Relaxed structures: In0.25Ga0.75Sb/In0.625Ga0.375Sb on In0.125Al0.875Sb(001)

Each layer is strained to the substrate's lattice, and an alloy is one quasirandom cell.

Bulk In0.625Ga0.375Sb, strained in its (001) plane (In0.625Ga0.375Sb), relaxed in r2SCAN+rVV10:
{"group": "Pm", "cell": {"a": 8.782, "b": 8.782, "c": 13.065, "beta": 90.0}, "sites": [["Ga", "1a", 0.5047, 0, 0.5673], ["Ga", "1b", 0.5036, 0.5, 0.5666], ["Ga", "1b", 0.5045, 0.5, 0.058], ["Ga", "1b", 0.995, 0.5, 0.5662], ["Ga", "2c", 0.7454, 0.2538, 0.8087], ["In", "1a", 0.5032, 0, 0.0586], ["In", "1a", 0.9952, 0, 0.5665], ["In", "1a", 0.9966, 0, 0.0583], ["In", "1b", 0.9977, 0.5, 0.0584], ["In", "2c", 0.2537, 0.2544, 0.8088], ["In", "2c", 0.2548, 0.2545, 0.3163], ["In", "2c", 0.746, 0.2545, 0.3165], ["Sb", "1a", 0.2498, 0, 0.1879], ["Sb", "1a", 0.2613, 0, 0.6831], ["Sb", "1a", 0.7384, 0, 0.6958], ["Sb", "1a", 0.7501, 0, 0.1913], ["Sb", "1b", 0.2492, 0.5, 0.6749], ["Sb", "1b", 0.2627, 0.5, 0.1787], ["Sb", "1b", 0.739, 0.5, 0.1824], ["Sb", "1b", 0.749, 0.5, 0.6878], ["Sb", "2c", 0.502, 0.2499, 0.4524], ["Sb", "2c", 0.5099, 0.2613, 0.9355], ["Sb", "2c", 0.9894, 0.25, 0.9269], ["Sb", "2c", 0.9989, 0.2618, 0.4439]]}

A superlattice of the two layers (24 Ga, 24 In and 48 Sb atoms), relaxed in r2SCAN:
96
Lattice="8.7823 0 0 0 8.7823 0 0 0 38.2547" pbc="T T T"
In 8.749 0.004 0.748
Ga 4.436 0.003 0.823
Ga 4.42 4.387 0.829
Ga 8.744 4.387 0.81
Sb 2.185 4.389 2.238
Sb 2.274 0.002 2.294
Sb 6.523 0.012 2.448
Sb 6.586 4.38 2.39
Ga 6.574 6.574 3.907
In 2.201 2.211 3.955
Ga 6.572 2.209 3.957
In 2.201 6.571 3.95
Sb 8.691 2.193 5.547
Sb 4.5 6.577 5.522
Sb 8.669 6.587 5.507
Sb 4.475 2.203 5.563
Ga 4.439 4.408 7.022
Ga 8.727 4.408 7.022
Ga 4.441 8.762 7.028
Ga 8.728 8.763 7.026
Sb 2.203 4.473 8.44
Sb 2.193 8.694 8.459
Sb 6.573 4.392 8.57
Sb 6.586 8.781 8.59
Ga 2.212 6.572 10.046
In 2.212 2.202 10.063
Ga 6.572 2.208 10.063
Ga 6.577 6.575 10.061
Sb 8.773 6.518 11.525
Sb 8.678 2.27 11.615
Sb 4.409 6.588 11.584
Sb 4.497 2.19 11.673
Ga 4.44 4.413 13.119
Ga 8.719 4.419 13.123
Ga 4.458 8.758 13.133
In 8.729 8.759 13.19
Sb 2.191 4.394 14.506
Sb 2.318 0 14.637
Sb 6.574 4.419 14.717
Sb 6.473 8.762 14.844
In 2.231 2.242 16.259
Ga 6.539 2.237 16.267
In 2.233 6.544 16.263
Ga 6.54 6.55 16.312
Sb 8.689 2.199 17.791
Sb 8.701 6.584 17.809
Sb 4.474 2.297 17.913
Sb 4.465 6.488 17.932
In 4.413 0.006 19.517
In 8.755 0.005 19.502
Ga 4.428 4.387 19.507
In 8.768 4.387 19.508
Sb 2.309 4.387 21.073
Sb 6.493 4.39 21.112
Sb 2.189 0.005 21.191
Sb 6.589 0.002 21.229
In 2.24 2.237 22.858
In 6.552 2.237 22.856
In 2.241 6.547 22.85
In 6.552 6.546 22.852
Sb 8.773 2.302 24.507
Sb 8.774 6.481 24.503
Sb 4.411 2.195 24.62
Sb 4.41 6.588 24.616
Ga 4.435 0 26.108
In 8.743 -0.001 26.087
Ga 4.421 4.392 26.099
Ga 8.739 4.392 26.093
Sb 2.188 4.392 27.504
Sb 2.294 0 27.604
Sb 6.579 4.392 27.668
Sb 6.492 0 27.768
In 2.227 2.231 29.238
Ga 6.549 2.228 29.233
In 2.227 6.552 29.239
Ga 6.548 6.555 29.233
Sb 8.688 2.194 30.769
Sb 8.687 6.589 30.768
Sb 4.481 2.289 30.874
Sb 4.481 6.493 30.874
In 4.421 0 32.48
In 8.75 -0.001 32.478
Ga 4.436 4.392 32.452
In 8.765 4.392 32.47
Sb 2.317 4.393 34.019
Sb 6.488 4.392 34.072
Sb 6.586 -0.001 34.207
Sb 2.195 8.781 34.154
In 2.249 2.243 35.807
In 6.545 2.243 35.82
In 2.249 6.54 35.814
In 6.546 6.539 35.822
Sb 8.78 2.317 37.45
Sb 8.778 6.465 37.458
Sb 4.406 2.198 37.588
Sb 4.41 6.583 37.596
